Relaxed structures from a DFT study of Al on Cu's site at the extrinsic stacking fault on (111) in Cu (Fm-3m)

They can include metastable forms and reference structures, such as a clean host or a free molecule. Learned potentials proposed many of the starting structures, and made any amorphous part.

A guest at one site (AlCu155), relaxed in r2SCAN:
156
Lattice="7.5852 -4.3793 0 0 8.7586 0 0 0 26.8477" pbc="T T T"
Cu 5.057 -2.92 2.057
Cu 1.264 -0.73 2.056
Cu 3.793 -0.73 2.056
Cu 6.321 -0.73 2.056
Cu 0 1.46 2.056
Cu 2.528 1.46 2.056
Cu 5.057 1.46 2.056
Cu 1.264 3.649 2.056
Cu 3.792 3.649 2.056
Cu 6.321 3.649 2.056
Cu 0 5.839 2.057
Cu 2.528 5.839 2.056
Cu 6.321 -3.649 4.119
Cu 2.528 -1.46 4.118
Cu 5.057 -1.46 4.119
Cu 1.264 0.73 4.119
Cu 3.792 0.73 4.119
Cu 6.321 0.73 4.119
Cu 0 2.92 4.118
Cu 2.528 2.919 4.119
Cu 5.057 2.92 4.118
Cu 1.264 5.109 4.119
Cu 3.792 5.109 4.119
Cu 0 7.299 4.119
Cu 6.32 -2.189 6.181
Cu 0.001 0.001 6.181
Cu 2.528 0 6.181
Cu 5.056 0.001 6.181
Cu 7.584 0 6.181
Cu 1.264 2.19 6.181
Cu 3.793 2.19 6.181
Cu 6.321 2.19 6.181
Cu 2.528 4.378 6.181
Cu 5.058 4.379 6.181
Cu 1.265 6.568 6.181
Cu 3.792 6.568 6.181
Cu 5.057 -2.92 8.243
Cu 7.583 -2.919 8.242
Cu 3.793 -0.732 8.242
Cu 6.319 -0.729 8.243
Cu 2.528 1.46 8.241
Cu 5.059 1.461 8.242
Cu 1.262 3.651 8.242
Cu 3.795 3.651 8.242
Cu 6.323 3.65 8.243
Cu 0 5.839 8.243
Cu 2.528 5.837 8.243
Cu 1.264 8.026 8.242
Cu 2.528 -1.458 10.312
Cu 5.063 -1.462 10.315
Cu 1.255 0.725 10.304
Cu 3.802 0.725 10.304
Cu 6.326 0.726 10.315
Cu 0.001 2.919 10.312
Cu 2.528 2.93 10.304
Cu 5.055 2.919 10.312
Cu 7.579 2.917 10.315
Cu 1.265 5.115 10.315
Cu 3.792 5.115 10.315
Cu 6.316 5.105 10.315
Cu 5.057 -2.92 12.387
Cu 7.572 -2.92 12.387
Cu 3.799 -0.742 12.387
Cu 6.321 -0.73 12.387
Al 2.528 1.46 12.387
Cu 5.07 1.46 12.387
Cu 6.321 3.649 12.387
Cu 1.257 3.661 12.387
Cu 3.799 3.661 12.387
Cu 0 5.839 12.387
Cu 2.528 5.839 12.387
Cu 1.257 8.017 12.387
Cu 6.316 -2.186 14.458
Cu 0.001 0.001 14.461
Cu 2.528 -0.011 14.469
Cu 5.055 0.001 14.461
Cu 7.579 0.003 14.458
Cu 1.255 2.195 14.469
Cu 3.802 2.195 14.469
Cu 6.326 2.193 14.458
Cu 2.528 4.378 14.461
Cu 5.063 4.382 14.458
Cu 1.265 6.563 14.458
Cu 3.792 6.563 14.458
Cu 5.057 -2.92 16.53
Cu 7.583 -2.92 16.531
Cu 3.795 -0.731 16.531
Cu 6.323 -0.731 16.53
Cu 2.528 1.46 16.532
Cu 5.059 1.459 16.531
Cu 6.319 3.649 16.53
Cu 1.264 3.652 16.531
Cu 3.793 3.652 16.531
Cu 0 5.839 16.53
Cu 2.528 5.841 16.53
Cu 1.262 8.027 16.531
Cu 2.528 -1.459 18.592
Cu 5.058 -1.46 18.592
Cu 1.264 0.73 18.592
Cu 3.793 0.73 18.592
Cu 6.321 0.729 18.592
Cu 0.001 2.919 18.592
Cu 2.528 2.92 18.592
Cu 5.056 2.919 18.592
Cu 7.584 2.919 18.592
Cu 1.265 5.11 18.592
Cu 3.792 5.11 18.592
Cu 6.32 5.108 18.592
Cu 3.792 -2.189 20.654
Cu 6.321 -2.19 20.654
Cu 0 0 20.655
Cu 2.528 0 20.654
Cu 5.057 0 20.655
Cu 1.264 2.19 20.654
Cu 3.792 2.19 20.654
Cu 6.321 2.19 20.654
Cu 0 4.379 20.654
Cu 2.528 4.379 20.655
Cu 5.057 4.379 20.654
Cu 1.264 6.569 20.654
Cu 5.057 -2.92 22.716
Cu 1.264 -0.73 22.717
Cu 3.792 -0.73 22.717
Cu 6.321 -0.73 22.717
Cu 0 1.46 22.717
Cu 2.528 1.46 22.717
Cu 5.057 1.46 22.717
Cu 1.264 3.649 22.717
Cu 3.793 3.649 22.717
Cu 6.321 3.65 22.717
Cu 0 5.839 22.716
Cu 2.528 5.839 22.717
Cu 6.321 -3.649 24.779
Cu 2.528 -1.46 24.78
Cu 5.057 -1.46 24.779
Cu 1.264 0.73 24.779
Cu 3.793 0.73 24.779
Cu 6.321 0.73 24.779
Cu 0 2.92 24.78
Cu 2.528 2.92 24.779
Cu 5.057 2.92 24.78
Cu 1.264 5.109 24.779
Cu 3.793 5.109 24.779
Cu 0 7.299 24.779
Cu 3.793 -2.19 26.842
Cu 6.321 -2.19 26.842
Cu 0 0 26.841
Cu 2.528 0 26.841
Cu 5.057 0 26.841
Cu 1.264 2.19 26.841
Cu 3.793 2.19 26.841
Cu 6.321 2.19 26.842
Cu 0 4.379 26.842
Cu 2.528 4.379 26.841
Cu 5.057 4.379 26.842
Cu 1.264 6.569 26.842

A guest at one site (AlCu155), relaxed in r2SCAN:
156
Lattice="7.5852 -4.3793 0 0 8.7586 0 0 0 26.8477" pbc="T T T"
Cu 5.057 -2.919 2.055
Cu 1.264 -0.73 2.053
Cu 3.792 -0.73 2.054
Cu 6.321 -0.73 2.055
Cu 0 1.46 2.053
Cu 2.529 1.46 2.053
Cu 5.057 1.46 2.055
Cu 1.264 3.649 2.054
Cu 3.793 3.649 2.055
Cu 6.321 3.65 2.054
Cu 0 5.839 2.055
Cu 2.528 5.839 2.055
Cu 6.321 -3.649 4.116
Cu 2.528 -1.46 4.116
Cu 5.055 -1.459 4.117
Cu 1.264 0.73 4.113
Cu 3.792 0.731 4.116
Cu 6.321 0.73 4.118
Cu -0.001 2.919 4.116
Cu 2.529 2.919 4.116
Cu 5.058 2.92 4.117
Cu 1.264 5.107 4.117
Cu 3.793 5.109 4.118
Cu 0.001 7.299 4.116
Cu 6.317 -2.187 6.178
Cu 0.001 0 6.177
Cu 2.528 0 6.177
Cu 5.055 0.002 6.181
Cu 7.584 -0.003 6.181
Cu 1.264 2.189 6.177
Cu 3.797 2.192 6.178
Cu 6.324 2.19 6.181
Cu 2.529 4.376 6.181
Cu 5.059 4.382 6.181
Cu 1.264 6.564 6.178
Cu 3.789 6.57 6.181
Cu 5.052 -2.916 8.245
Cu 7.577 -2.915 8.237
Cu 3.793 -0.73 8.245
Cu 6.315 -0.727 8.245
Cu 2.536 1.464 8.237
Cu 5.062 1.463 8.245
Cu 1.264 3.65 8.245
Cu 6.321 3.649 8.245
Cu 3.798 3.652 8.245
Cu 0 5.833 8.245
Cu 2.528 5.833 8.245
Cu 1.264 8.02 8.237
Cu 5.059 -1.461 10.32
Cu 7.578 -1.448 10.32
Al 1.264 0.73 10.318
Cu 3.806 0.73 10.32
Cu 6.321 0.73 10.32
Cu 2.535 2.931 10.32
Cu 5.055 2.918 10.32
Cu 7.579 2.908 10.32
Cu 1.264 5.112 10.32
Cu 3.793 5.109 10.32
Cu 6.308 5.11 10.32
Cu 2.535 7.287 10.32
Cu 5.052 -2.916 12.393
Cu 7.578 -2.915 12.399
Cu 3.793 -0.73 12.392
Cu 6.315 -0.727 12.393
Cu 2.536 1.464 12.399
Cu 5.062 1.463 12.393
Cu 1.264 3.65 12.392
Cu 6.321 3.649 12.392
Cu 3.798 3.652 12.393
Cu 0 5.833 12.393
Cu 2.528 5.833 12.393
Cu 1.264 8.02 12.399
Cu 6.317 -2.187 14.463
Cu 0.001 0.001 14.463
Cu 2.527 0.001 14.463
Cu 5.055 0.003 14.461
Cu 7.584 -0.003 14.461
Cu 1.264 2.189 14.463
Cu 3.797 2.192 14.463
Cu 6.324 2.19 14.461
Cu 2.53 4.376 14.461
Cu 5.059 4.382 14.461
Cu 1.264 6.564 14.463
Cu 3.789 6.569 14.461
Cu 5.056 -2.919 16.53
Cu 7.584 -2.919 16.529
Cu 3.792 -0.73 16.529
Cu 6.32 -0.729 16.53
Cu 2.529 1.46 16.529
Cu 5.058 1.46 16.53
Cu 1.264 3.649 16.529
Cu 6.321 3.649 16.529
Cu 3.793 3.65 16.53
Cu 0 5.838 16.53
Cu 2.529 5.838 16.53
Cu 1.264 8.027 16.529
Cu 6.321 -3.649 18.591
Cu 2.528 -1.46 18.591
Cu 5.057 -1.46 18.591
Cu 1.264 0.73 18.589
Cu 3.793 0.73 18.591
Cu 6.321 0.73 18.592
Cu 0 2.92 18.591
Cu 2.528 2.92 18.591
Cu 5.057 2.92 18.591
Cu 1.264 5.109 18.591
Cu 3.793 5.109 18.592
Cu 0 7.299 18.591
Cu 3.793 -2.19 20.653
Cu 6.321 -2.19 20.653
Cu 0 0 20.652
Cu 2.528 0 20.652
Cu 5.057 0 20.653
Cu 1.264 2.189 20.652
Cu 3.793 2.19 20.653
Cu 6.321 2.19 20.653
Cu 0 4.379 20.653
Cu 2.528 4.379 20.653
Cu 5.057 4.379 20.653
Cu 1.264 6.569 20.653
Cu 5.057 -2.919 22.715
Cu 1.264 -0.73 22.715
Cu 3.792 -0.73 22.715
Cu 6.321 -0.73 22.715
Cu 0 1.46 22.715
Cu 2.528 1.46 22.715
Cu 5.057 1.46 22.715
Cu 1.264 3.649 22.715
Cu 3.793 3.649 22.715
Cu 6.321 3.65 22.715
Cu 0 5.839 22.715
Cu 2.528 5.839 22.715
Cu 6.321 -3.649 24.777
Cu 2.528 -1.46 24.777
Cu 5.057 -1.46 24.777
Cu 1.264 0.73 24.777
Cu 3.792 0.73 24.777
Cu 6.321 0.73 24.777
Cu 0 2.919 24.777
Cu 2.528 2.919 24.777
Cu 5.057 2.92 24.777
Cu 1.264 5.109 24.777
Cu 3.793 5.109 24.777
Cu 0 7.299 24.777
Cu 3.793 -2.19 26.84
Cu 6.321 -2.189 26.839
Cu 0 0 26.839
Cu 2.528 0 26.839
Cu 5.057 0 26.84
Cu 1.264 2.19 26.839
Cu 3.793 2.19 26.839
Cu 6.321 2.19 26.84
Cu 0 4.379 26.84
Cu 2.529 4.379 26.84
Cu 5.057 4.379 26.84
Cu 1.264 6.568 26.839

A guest at one site (AlCu155), relaxed in r2SCAN:
156
Lattice="7.5852 -4.3793 0 0 8.7586 0 0 0 26.8477" pbc="T T T"
Cu 2.528 1.46 2.047
Cu 5.057 -2.92 2.054
Cu 1.265 -0.73 2.051
Cu 3.792 -0.73 2.051
Cu 6.319 -0.729 2.053
Cu 0 1.46 2.051
Cu 5.057 1.46 2.051
Cu 1.264 3.649 2.051
Cu 3.793 3.649 2.051
Cu 6.323 3.651 2.053
Cu 0 5.839 2.054
Cu 2.528 5.837 2.053
Cu 6.323 -3.647 4.117
Cu 5.054 -1.459 4.117
Cu 7.581 -1.457 4.113
Cu 1.265 0.73 4.11
Cu 3.792 0.73 4.11
Cu 6.319 0.732 4.117
Cu 2.528 2.918 4.11
Cu 5.061 2.922 4.113
Cu 1.263 5.106 4.117
Cu 3.794 5.106 4.117
Cu 0.003 7.299 4.117
Cu 2.528 7.294 4.113
Cu 6.316 -2.186 6.183
Cu 0.001 0 6.18
Cu 2.528 -0.009 6.171
Cu 5.056 0 6.18
Cu 7.58 0.002 6.183
Cu 1.256 2.194 6.171
Cu 3.8 2.194 6.171
Cu 6.326 2.193 6.183
Cu 2.528 4.378 6.18
Cu 5.062 4.381 6.183
Cu 1.265 6.563 6.183
Cu 3.792 6.563 6.183
Cu 5.057 -2.92 8.25
Cu 7.572 -2.92 8.25
Cu 3.799 -0.742 8.25
Cu 6.321 -0.73 8.25
Al 2.528 1.46 8.257
Cu 5.07 1.46 8.25
Cu 6.321 3.649 8.25
Cu 1.257 3.661 8.25
Cu 3.799 3.661 8.25
Cu 0 5.839 8.25
Cu 2.528 5.839 8.25
Cu 1.257 8.017 8.25
Cu 2.528 -1.458 10.328
Cu 5.062 -1.462 10.324
Cu 1.255 0.724 10.336
Cu 3.802 0.724 10.336
Cu 6.326 0.726 10.324
Cu 0.001 2.919 10.328
Cu 2.528 2.931 10.336
Cu 5.055 2.919 10.328
Cu 7.58 2.917 10.324
Cu 1.265 5.115 10.324
Cu 3.792 5.115 10.324
Cu 6.316 5.106 10.324
Cu 5.057 -2.92 12.394
Cu 7.583 -2.918 12.396
Cu 3.793 -0.733 12.396
Cu 6.319 -0.729 12.395
Cu 2.528 1.46 12.398
Cu 5.059 1.461 12.396
Cu 1.262 3.651 12.396
Cu 3.795 3.651 12.396
Cu 6.323 3.65 12.395
Cu 0 5.839 12.394
Cu 2.528 5.837 12.395
Cu 1.264 8.026 12.396
Cu 6.32 -2.189 14.461
Cu 0.001 0.001 14.46
Cu 2.528 -0.001 14.461
Cu 5.055 0.001 14.46
Cu 7.584 0 14.461
Cu 1.264 2.19 14.461
Cu 3.793 2.19 14.461
Cu 6.322 2.191 14.461
Cu 2.528 4.378 14.46
Cu 5.058 4.38 14.461
Cu 1.265 6.568 14.461
Cu 3.792 6.568 14.461
Cu 5.057 -2.92 16.529
Cu 1.264 -0.73 16.528
Cu 3.792 -0.73 16.528
Cu 6.32 -0.729 16.528
Cu 0 1.46 16.528
Cu 2.528 1.46 16.526
Cu 5.057 1.46 16.528
Cu 1.264 3.649 16.528
Cu 3.793 3.649 16.528
Cu 6.322 3.65 16.528
Cu 0 5.839 16.529
Cu 2.528 5.838 16.528
Cu 6.321 -3.649 18.589
Cu 2.528 -1.46 18.589
Cu 5.057 -1.46 18.589
Cu 1.264 0.73 18.588
Cu 3.792 0.73 18.588
Cu 6.321 0.73 18.589
Cu 0 2.92 18.589
Cu 2.528 2.919 18.588
Cu 5.057 2.92 18.589
Cu 1.264 5.109 18.589
Cu 3.793 5.109 18.589
Cu 0 7.299 18.589
Cu 3.792 -2.19 20.651
Cu 6.321 -2.19 20.651
Cu 0 0 20.651
Cu 2.528 0 20.65
Cu 5.057 0 20.651
Cu 1.264 2.19 20.65
Cu 3.793 2.19 20.65
Cu 6.321 2.19 20.651
Cu 0 4.379 20.651
Cu 2.528 4.379 20.651
Cu 5.057 4.379 20.651
Cu 1.264 6.569 20.651
Cu 5.057 -2.92 22.713
Cu 1.264 -0.73 22.713
Cu 3.792 -0.73 22.713
Cu 6.321 -0.73 22.712
Cu 0 1.46 22.713
Cu 2.528 1.46 22.712
Cu 5.057 1.46 22.713
Cu 1.264 3.649 22.713
Cu 3.792 3.649 22.713
Cu 6.321 3.649 22.712
Cu 0 5.839 22.713
Cu 2.528 5.839 22.712
Cu 6.321 -3.649 24.775
Cu 2.528 -1.46 24.775
Cu 5.057 -1.46 24.775
Cu 1.265 0.73 24.775
Cu 3.792 0.73 24.775
Cu 6.321 0.73 24.775
Cu 0 2.92 24.775
Cu 2.528 2.919 24.775
Cu 5.057 2.92 24.775
Cu 1.264 5.109 24.775
Cu 3.793 5.109 24.775
Cu 0 7.299 24.775
Cu 3.792 -2.19 26.838
Cu 6.321 -2.189 26.838
Cu 0 0 26.837
Cu 2.528 -0.001 26.836
Cu 5.056 0 26.837
Cu 1.264 2.19 26.836
Cu 3.793 2.19 26.836
Cu 6.321 2.19 26.838
Cu -0.001 4.379 26.838
Cu 2.528 4.379 26.837
Cu 5.057 4.379 26.838
Cu 1.264 6.568 26.838

A guest at one site (AlCu155), relaxed in r2SCAN:
156
Lattice="7.5852 -4.3793 0 0 8.7586 0 0 0 26.8477" pbc="T T T"
Cu 5.057 -2.92 2.059
Cu 7.572 -2.92 2.059
Cu 3.799 -0.741 2.059
Cu 6.321 -0.73 2.059
Al 2.528 1.46 2.059
Cu 5.07 1.46 2.059
Cu 6.321 3.649 2.059
Cu 1.258 3.661 2.059
Cu 3.799 3.661 2.059
Cu 0 5.839 2.059
Cu 2.528 5.839 2.059
Cu 1.258 8.017 2.059
Cu 2.528 -1.459 4.131
Cu 5.062 -1.462 4.128
Cu 1.256 0.725 4.141
Cu 3.801 0.725 4.141
Cu 6.326 0.726 4.128
Cu 0.001 2.919 4.131
Cu 2.528 2.929 4.141
Cu 5.056 2.919 4.131
Cu 7.58 2.917 4.128
Cu 1.265 5.115 4.128
Cu 3.792 5.115 4.128
Cu 6.316 5.105 4.128
Cu 3.794 -2.187 6.194
Cu 6.323 -2.192 6.194
Cu 2.528 0.001 6.201
Cu 5.062 -0.003 6.198
Cu 1.265 2.189 6.201
Cu 3.792 2.189 6.201
Cu 6.319 2.187 6.194
Cu 0.003 4.379 6.194
Cu 2.528 4.385 6.198
Cu 5.053 4.379 6.194
Cu 7.58 4.377 6.198
Cu 1.263 6.572 6.194
Cu 5.057 -2.92 8.256
Cu 1.263 -0.73 8.258
Cu 3.793 -0.73 8.258
Cu 6.323 -0.731 8.257
Cu 0 1.459 8.258
Cu 2.528 1.46 8.262
Cu 5.057 1.459 8.258
Cu 1.265 3.65 8.258
Cu 3.792 3.65 8.258
Cu 6.319 3.648 8.257
Cu 0 5.839 8.256
Cu 2.528 5.842 8.257
Cu 6.321 -3.65 10.324
Cu 2.528 -1.459 10.326
Cu 5.057 -1.46 10.324
Cu 1.264 0.73 10.326
Cu 3.793 0.73 10.326
Cu 6.321 0.729 10.324
Cu 0.001 2.919 10.326
Cu 2.528 2.92 10.326
Cu 5.056 2.919 10.326
Cu 1.264 5.11 10.324
Cu 3.792 5.11 10.324
Cu -0.001 7.299 10.324
Cu 5.057 -2.92 12.39
Cu 1.264 -0.73 12.39
Cu 3.793 -0.73 12.39
Cu 6.321 -0.73 12.39
Cu 0 1.46 12.39
Cu 2.528 1.46 12.391
Cu 5.057 1.46 12.39
Cu 1.264 3.65 12.39
Cu 3.792 3.65 12.39
Cu 6.321 3.649 12.39
Cu 0 5.839 12.39
Cu 2.528 5.839 12.39
Cu 3.793 -2.19 14.455
Cu 6.321 -2.19 14.455
Cu 0 0 14.455
Cu 2.528 0 14.455
Cu 5.057 0 14.455
Cu 1.264 2.19 14.455
Cu 3.793 2.19 14.455
Cu 6.321 2.19 14.455
Cu 0 4.379 14.455
Cu 2.528 4.379 14.455
Cu 5.057 4.379 14.455
Cu 1.264 6.569 14.455
Cu 5.057 -2.92 16.522
Cu 1.264 -0.73 16.522
Cu 3.793 -0.73 16.522
Cu 6.321 -0.73 16.522
Cu 0 1.46 16.522
Cu 2.528 1.46 16.521
Cu 5.057 1.46 16.522
Cu 1.264 3.649 16.522
Cu 3.793 3.649 16.522
Cu 6.321 3.649 16.522
Cu 0 5.839 16.522
Cu 2.528 5.839 16.522
Cu 6.321 -3.649 18.583
Cu 2.528 -1.46 18.582
Cu 5.057 -1.46 18.583
Cu 1.264 0.73 18.582
Cu 3.792 0.73 18.582
Cu 6.321 0.73 18.583
Cu 0 2.92 18.582
Cu 2.528 2.919 18.582
Cu 5.057 2.92 18.582
Cu 1.264 5.109 18.583
Cu 3.793 5.109 18.583
Cu 0 7.299 18.583
Cu 3.792 -2.19 20.645
Cu 6.321 -2.189 20.645
Cu 0.001 0 20.644
Cu 2.528 0 20.643
Cu 5.056 0 20.644
Cu 1.264 2.19 20.643
Cu 3.793 2.19 20.643
Cu 6.321 2.19 20.645
Cu -0.001 4.379 20.645
Cu 2.528 4.379 20.644
Cu 5.057 4.379 20.645
Cu 1.264 6.568 20.645
Cu 5.057 -2.92 22.708
Cu 1.265 -0.73 22.706
Cu 3.792 -0.73 22.706
Cu 6.319 -0.729 22.707
Cu 0 1.461 22.706
Cu 2.528 1.46 22.701
Cu 5.057 1.461 22.706
Cu 1.263 3.649 22.706
Cu 3.793 3.649 22.706
Cu 6.323 3.651 22.707
Cu 0 5.839 22.708
Cu 2.528 5.836 22.707
Cu 6.323 -3.647 24.772
Cu 5.053 -1.459 24.772
Cu 7.58 -1.457 24.767
Cu 1.265 0.73 24.764
Cu 3.792 0.73 24.764
Cu 6.319 0.733 24.772
Cu 2.528 2.918 24.764
Cu 5.062 2.922 24.767
Cu 1.263 5.106 24.772
Cu 3.794 5.106 24.772
Cu 0.003 7.299 24.772
Cu 2.528 7.293 24.767
Cu 6.316 -2.186 26.837
Cu 0.001 0 26.834
Cu 2.528 -0.009 26.824
Cu 5.056 0 26.834
Cu 7.58 0.002 26.837
Cu 1.256 2.194 26.824
Cu 3.801 2.194 26.824
Cu 6.326 2.193 26.837
Cu 2.528 4.378 26.834
Cu 5.062 4.381 26.837
Cu 1.265 6.563 26.837
Cu 3.792 6.563 26.837

A guest at one site (AlCu155), relaxed in r2SCAN:
156
Lattice="7.5852 -4.3793 0 0 8.7586 0 0 0 26.8477" pbc="T T T"
Cu 5.058 -2.92 2.067
Cu 1.272 -0.735 2.077
Cu 3.797 -0.734 2.064
Cu 6.322 -0.724 2.064
Cu 0 1.469 2.077
Cu 2.528 1.459 2.067
Cu 5.051 1.458 2.064
Cu 3.788 3.646 2.064
Cu 6.313 3.645 2.077
Cu 1.263 3.655 2.064
Cu 0 5.84 2.067
Cu 2.534 5.837 2.064
Cu 6.322 -3.65 4.137
Cu 2.533 -1.462 4.134
Cu 5.06 -1.46 4.129
Cu 1.263 0.729 4.137
Cu 3.791 0.727 4.129
Cu 6.32 0.733 4.129
Cu 0 2.925 4.134
Cu 2.525 2.919 4.129
Cu 5.052 2.917 4.134
Cu 1.265 5.112 4.129
Cu 3.795 5.107 4.129
Cu 0 7.3 4.137
Cu 3.795 -2.191 6.194
Cu 6.322 -2.189 6.195
Cu 0 0 6.199
Cu 2.529 -0.001 6.195
Cu 5.057 0 6.193
Cu 1.264 2.19 6.195
Cu 3.79 2.188 6.194
Cu 6.32 2.19 6.195
Cu 0 4.382 6.194
Cu 2.528 4.379 6.193
Cu 5.057 4.378 6.195
Cu 1.265 6.569 6.195
Cu 5.057 -2.92 8.256
Cu 1.265 -0.73 8.257
Cu 3.793 -0.73 8.255
Cu 6.321 -0.729 8.255
Cu 0 1.46 8.257
Cu 2.528 1.459 8.256
Cu 5.056 1.46 8.255
Cu 3.792 3.649 8.255
Cu 6.321 3.649 8.257
Cu 1.264 3.65 8.255
Cu 0 5.84 8.256
Cu 2.529 5.839 8.255
Cu 6.321 -3.65 10.323
Cu 2.529 -1.46 10.323
Cu 5.057 -1.46 10.322
Cu 1.264 0.73 10.323
Cu 3.793 0.73 10.322
Cu 6.321 0.73 10.322
Cu 0 2.92 10.323
Cu 2.528 2.92 10.322
Cu 5.056 2.919 10.323
Cu 1.264 5.109 10.322
Cu 3.793 5.109 10.322
Cu 0 7.299 10.323
Cu 5.057 -2.92 12.387
Cu 1.264 -0.73 12.388
Cu 3.793 -0.73 12.388
Cu 6.321 -0.73 12.388
Cu 0 1.46 12.388
Cu 2.528 1.46 12.387
Cu 5.057 1.46 12.388
Cu 1.264 3.65 12.388
Cu 3.792 3.649 12.388
Cu 6.321 3.649 12.388
Cu 0 5.839 12.387
Cu 2.528 5.839 12.388
Cu 3.792 -2.19 14.453
Cu 6.321 -2.19 14.453
Cu 0 0 14.452
Cu 2.528 0 14.453
Cu 5.057 0 14.453
Cu 1.264 2.19 14.453
Cu 3.793 2.19 14.453
Cu 6.321 2.19 14.453
Cu 0 4.379 14.453
Cu 2.528 4.379 14.453
Cu 5.057 4.379 14.453
Cu 1.264 6.569 14.453
Cu 5.056 -2.919 16.519
Cu 1.264 -0.73 16.519
Cu 3.793 -0.73 16.52
Cu 6.321 -0.73 16.52
Cu 0 1.459 16.519
Cu 2.529 1.46 16.519
Cu 5.057 1.46 16.52
Cu 1.264 3.649 16.52
Cu 3.793 3.65 16.52
Cu 6.321 3.65 16.519
Cu 0 5.839 16.519
Cu 2.528 5.839 16.52
Cu 6.321 -3.649 18.579
Cu 2.528 -1.459 18.58
Cu 5.056 -1.46 18.581
Cu 1.265 0.73 18.579
Cu 3.793 0.73 18.581
Cu 6.321 0.729 18.581
Cu 0 2.919 18.58
Cu 2.529 2.92 18.581
Cu 5.057 2.92 18.58
Cu 1.264 5.109 18.581
Cu 3.792 5.11 18.581
Cu 0 7.298 18.579
Cu 3.79 -2.188 20.643
Cu 6.32 -2.19 20.642
Cu 0 0 20.638
Cu 2.528 0.001 20.642
Cu 5.057 0 20.644
Cu 1.265 2.189 20.642
Cu 3.795 2.191 20.643
Cu 6.322 2.189 20.642
Cu 0 4.377 20.643
Cu 2.528 4.379 20.644
Cu 5.057 4.38 20.642
Cu 1.264 6.568 20.642
Cu 5.052 -2.917 22.702
Cu 1.263 -0.729 22.7
Cu 3.791 -0.727 22.707
Cu 6.32 -0.733 22.707
Cu 0 1.459 22.7
Cu 2.533 1.463 22.702
Cu 5.06 1.46 22.707
Cu 1.266 3.646 22.707
Cu 6.322 3.65 22.7
Cu 3.795 3.652 22.707
Cu 0 5.834 22.702
Cu 2.525 5.839 22.707
Cu 6.313 -3.645 24.76
Cu 2.528 -1.459 24.77
Cu 5.051 -1.458 24.773
Cu 1.272 0.735 24.76
Cu 3.797 0.734 24.773
Cu 6.322 0.724 24.773
Cu 0 2.919 24.77
Cu 2.534 2.922 24.773
Cu 5.058 2.92 24.77
Cu 1.263 5.103 24.773
Cu 3.788 5.113 24.773
Cu 0 7.29 24.76
Cu 3.793 -2.19 26.842
Cu 6.314 -2.178 26.842
Al 0 0 26.842
Cu 2.541 0 26.842
Cu 5.057 0 26.842
Cu 1.271 2.201 26.842
Cu 3.793 2.19 26.842
Cu 6.314 2.178 26.842
Cu 0 4.379 26.842
Cu 2.528 4.379 26.842
Cu 5.044 4.379 26.842
Cu 1.271 6.558 26.842
